Relaxed structures from a DFT study of CH3NH adsorbed on Si-terminated TaSi2(10-12)

They can include metastable forms and reference structures, such as a clean host or a free molecule. Learned potentials proposed many of the starting structures, and made any amorphous part.

A slab (CH4NSi60Ta27), relaxed in rev-vdW-DF2 with the first 45 atoms held:
93
Lattice="14.3049 0 0 -4.6427 10.6756 0 0 0 25" pbc="T T F"
Si 10.787 1.638 6
Si 6.519 2.264 6.038
Si -0.298 5.197 6
Si 9.74 5.822 6.038
Si 2.923 8.755 6
Si -1.344 9.381 6.038
Si 13.721 0.529 6.488
Si 2.636 4.087 6.488
Si 5.857 7.646 6.488
Ta 8.317 0.564 6.88
Si 4.068 1.101 6.86
Ta 11.538 4.123 6.88
Si 7.289 4.66 6.86
Ta 0.454 7.681 6.88
Si 10.509 8.218 6.86
Ta 0.257 3.004 7.31
Ta 3.478 6.563 7.31
Ta 6.698 10.121 7.31
Ta 1.67 0.107 7.74
Ta 4.891 3.665 7.74
Ta 8.112 7.224 7.74
Si 9.069 3.049 7.759
Si -2.015 6.607 7.759
Si 1.205 10.166 7.759
Si 12.182 1.921 8.132
Si 1.098 5.48 8.132
Si 4.319 9.038 8.132
Si 6.761 2.045 8.581
Si 2.493 2.671 8.62
Si 9.981 5.604 8.581
Si 5.714 6.229 8.62
Si -1.103 9.162 8.581
Si 8.935 9.788 8.62
Si 9.695 0.936 9.069
Si -1.389 4.494 9.069
Si 1.831 8.053 9.069
Si 0.042 1.508 9.442
Si 3.263 5.067 9.442
Si 6.483 8.625 9.442
Ta 4.291 0.971 9.461
Ta 7.512 4.53 9.461
Ta 10.733 8.088 9.461
Ta 10.536 3.411 9.891
Ta -0.548 6.97 9.891
Ta 2.672 10.528 9.891
Ta 11.947 0.513 10.305
Si 5.048 3.441 10.307
Ta 0.865 4.074 10.305
Si 8.261 6.997 10.305
Ta 4.083 7.63 10.299
Si -2.82 10.564 10.306
Si 8.176 2.326 10.698
Si 11.402 5.872 10.697
Si 0.305 9.448 10.702
Si 12.779 3.077 11.182
Si 1.691 6.631 11.153
Si 9.154 9.586 11.238
Si 4.914 10.193 11.17
Si 2.701 2.467 11.261
Si 5.923 6.017 11.255
Si 5.647 1.362 11.707
Si 8.862 4.92 11.717
Si -2.206 8.48 11.717
Ta 0.292 1.41 12.019
Ta 3.513 4.965 12.018
Ta 6.734 8.523 12.022
Si 10.396 1.909 12.208
Si -0.69 5.489 12.208
Si 2.521 9.04 12.19
Ta 3.311 0.241 12.378
Ta 6.537 3.789 12.384
Ta 9.732 7.367 12.384
Ta 7.903 0.898 12.832
Ta 11.121 4.43 12.825
Si 1.127 3.824 12.949
Si 4.346 7.386 12.934
Ta 0.061 8.023 12.881
Si 12.226 0.237 12.953
Si 4.16 2.662 13.236
Si 7.367 6.224 13.239
Si -3.749 9.815 13.246
Si 1.775 6.245 13.543
Si 12.718 2.585 13.581
Si 8.855 3.299 13.614
Si -2.358 6.769 13.564
Si 4.897 9.756 13.576
Si 0.987 10.458 13.623
N -1.255 7.64 14.723
H -1.658 8.546 14.993
H -0.468 5.906 15.644
C -0.786 6.917 15.931
H 0.074 7.444 16.369
H -1.594 6.837 16.674

A slab (CH4NSi60Ta27), relaxed in rev-vdW-DF2 with the first 45 atoms held:
93
Lattice="14.3049 0 0 -4.6427 10.6756 0 0 0 25" pbc="T T F"
Si 10.787 1.638 6
Si 6.519 2.264 6.038
Si -0.298 5.197 6
Si 9.74 5.822 6.038
Si 2.923 8.755 6
Si -1.344 9.381 6.038
Si 13.721 0.529 6.488
Si 2.636 4.087 6.488
Si 5.857 7.646 6.488
Ta 8.317 0.564 6.88
Si 4.068 1.101 6.86
Ta 11.538 4.123 6.88
Si 7.289 4.66 6.86
Ta 0.454 7.681 6.88
Si 10.509 8.218 6.86
Ta 0.257 3.004 7.31
Ta 3.478 6.563 7.31
Ta 6.698 10.121 7.31
Ta 1.67 0.107 7.74
Ta 4.891 3.665 7.74
Ta 8.112 7.224 7.74
Si 9.069 3.049 7.759
Si -2.015 6.607 7.759
Si 1.205 10.166 7.759
Si 12.182 1.921 8.132
Si 1.098 5.48 8.132
Si 4.319 9.038 8.132
Si 6.761 2.045 8.581
Si 2.493 2.671 8.62
Si 9.981 5.604 8.581
Si 5.714 6.229 8.62
Si -1.103 9.162 8.581
Si 8.935 9.788 8.62
Si 9.695 0.936 9.069
Si -1.389 4.494 9.069
Si 1.831 8.053 9.069
Si 0.042 1.508 9.442
Si 3.263 5.067 9.442
Si 6.483 8.625 9.442
Ta 4.291 0.971 9.461
Ta 7.512 4.53 9.461
Ta 10.733 8.088 9.461
Ta 10.536 3.411 9.891
Ta -0.548 6.97 9.891
Ta 2.672 10.528 9.891
Ta 11.945 0.514 10.304
Si 5.049 3.441 10.306
Ta 0.865 4.075 10.306
Si 8.262 6.996 10.308
Ta 4.083 7.63 10.299
Si -2.819 10.561 10.306
Si 8.176 2.326 10.698
Si 11.401 5.873 10.698
Si 0.306 9.447 10.699
Si 12.779 3.078 11.183
Si 1.691 6.634 11.159
Si 9.147 9.58 11.223
Si 4.914 10.193 11.171
Si 2.701 2.466 11.26
Si 5.924 6.017 11.256
Si 5.647 1.363 11.707
Si 8.86 4.92 11.717
Si -2.204 8.479 11.725
Ta 0.289 1.409 12.019
Ta 3.514 4.963 12.015
Ta 6.732 8.522 12.023
Si 10.396 1.907 12.205
Si -0.694 5.49 12.201
Si 2.523 9.039 12.188
Ta 3.315 0.238 12.373
Ta 6.537 3.789 12.384
Ta 9.739 7.367 12.392
Ta 7.903 0.897 12.832
Ta 11.118 4.428 12.822
Si 4.344 7.385 12.934
Ta 0.064 8.024 12.885
Si 12.229 0.232 12.951
Si 1.126 3.824 12.951
Si 4.157 2.661 13.236
Si 7.369 6.224 13.242
Si -3.777 9.814 13.226
Si 12.71 2.578 13.581
Si 8.854 3.296 13.612
Si 1.776 6.225 13.551
Si -2.356 6.765 13.581
Si 4.898 9.756 13.575
Si 0.99 10.453 13.62
N -1.174 7.502 14.761
H -0.652 6.732 15.194
H -2.083 9.317 15.368
C -1.555 8.467 15.819
H -0.647 8.847 16.31
H -2.213 7.993 16.564

A slab (CH4NSi60Ta27), relaxed in rev-vdW-DF2 with the first 45 atoms held:
93
Lattice="14.3049 0 0 -4.6427 10.6756 0 0 0 25" pbc="T T F"
Si 10.787 1.638 6
Si 6.519 2.264 6.038
Si -0.298 5.197 6
Si 9.74 5.822 6.038
Si 2.923 8.755 6
Si -1.344 9.381 6.038
Si 13.721 0.529 6.488
Si 2.636 4.087 6.488
Si 5.857 7.646 6.488
Ta 8.317 0.564 6.88
Si 4.068 1.101 6.86
Ta 11.538 4.123 6.88
Si 7.289 4.66 6.86
Ta 0.454 7.681 6.88
Si 10.509 8.218 6.86
Ta 0.257 3.004 7.31
Ta 3.478 6.563 7.31
Ta 6.698 10.121 7.31
Ta 1.67 0.107 7.74
Ta 4.891 3.665 7.74
Ta 8.112 7.224 7.74
Si 9.069 3.049 7.759
Si -2.015 6.607 7.759
Si 1.205 10.166 7.759
Si 12.182 1.921 8.132
Si 1.098 5.48 8.132
Si 4.319 9.038 8.132
Si 6.761 2.045 8.581
Si 2.493 2.671 8.62
Si 9.981 5.604 8.581
Si 5.714 6.229 8.62
Si -1.103 9.162 8.581
Si 8.935 9.788 8.62
Si 9.695 0.936 9.069
Si -1.389 4.494 9.069
Si 1.831 8.053 9.069
Si 0.042 1.508 9.442
Si 3.263 5.067 9.442
Si 6.483 8.625 9.442
Ta 4.291 0.971 9.461
Ta 7.512 4.53 9.461
Ta 10.733 8.088 9.461
Ta 10.536 3.411 9.891
Ta -0.548 6.97 9.891
Ta 2.672 10.528 9.891
Ta 11.954 0.514 10.298
Si 5.045 3.443 10.309
Ta 0.865 4.071 10.296
Si 8.274 7.006 10.33
Ta 4.087 7.633 10.303
Si -2.805 10.563 10.32
Si 8.176 2.329 10.693
Si 11.402 5.888 10.692
Si 0.315 9.442 10.695
Si 12.767 3.092 11.169
Si 5.928 6.017 11.237
Si 1.7 6.644 11.17
Si 4.908 10.212 11.177
Si 2.706 2.453 11.254
Si 9.135 9.56 11.272
Si 5.646 1.367 11.716
Si 8.863 4.935 11.718
Si -2.237 8.468 11.76
Ta 0.267 1.434 12.009
Ta 3.51 4.964 12.023
Ta 6.707 8.531 12.016
Si 10.386 1.932 12.213
Si -0.654 5.465 12.169
Si 2.545 9.043 12.203
Ta 3.337 0.225 12.408
Ta 6.541 3.796 12.381
Ta 9.767 7.338 12.461
Ta 7.909 0.921 12.837
Ta 11.131 4.47 12.834
Ta 0.053 8.029 12.839
Si 12.161 0.285 12.926
Si 1.138 3.819 12.942
Si 4.358 7.37 12.947
Si 4.138 2.667 13.249
Si -3.656 9.929 13.206
Si 7.312 6.234 13.256
Si 12.77 2.653 13.578
Si 8.862 3.324 13.621
Si 1.678 6.194 13.571
Si -2.135 6.77 13.584
Si 4.846 9.73 13.577
Si 1.014 10.427 13.611
N 9.783 8.759 14.317
H 8.795 9.055 14.36
H -2.985 8.26 15.696
C 10.238 8.445 15.692
H 9.728 7.541 16.055
H 10.023 9.288 16.367
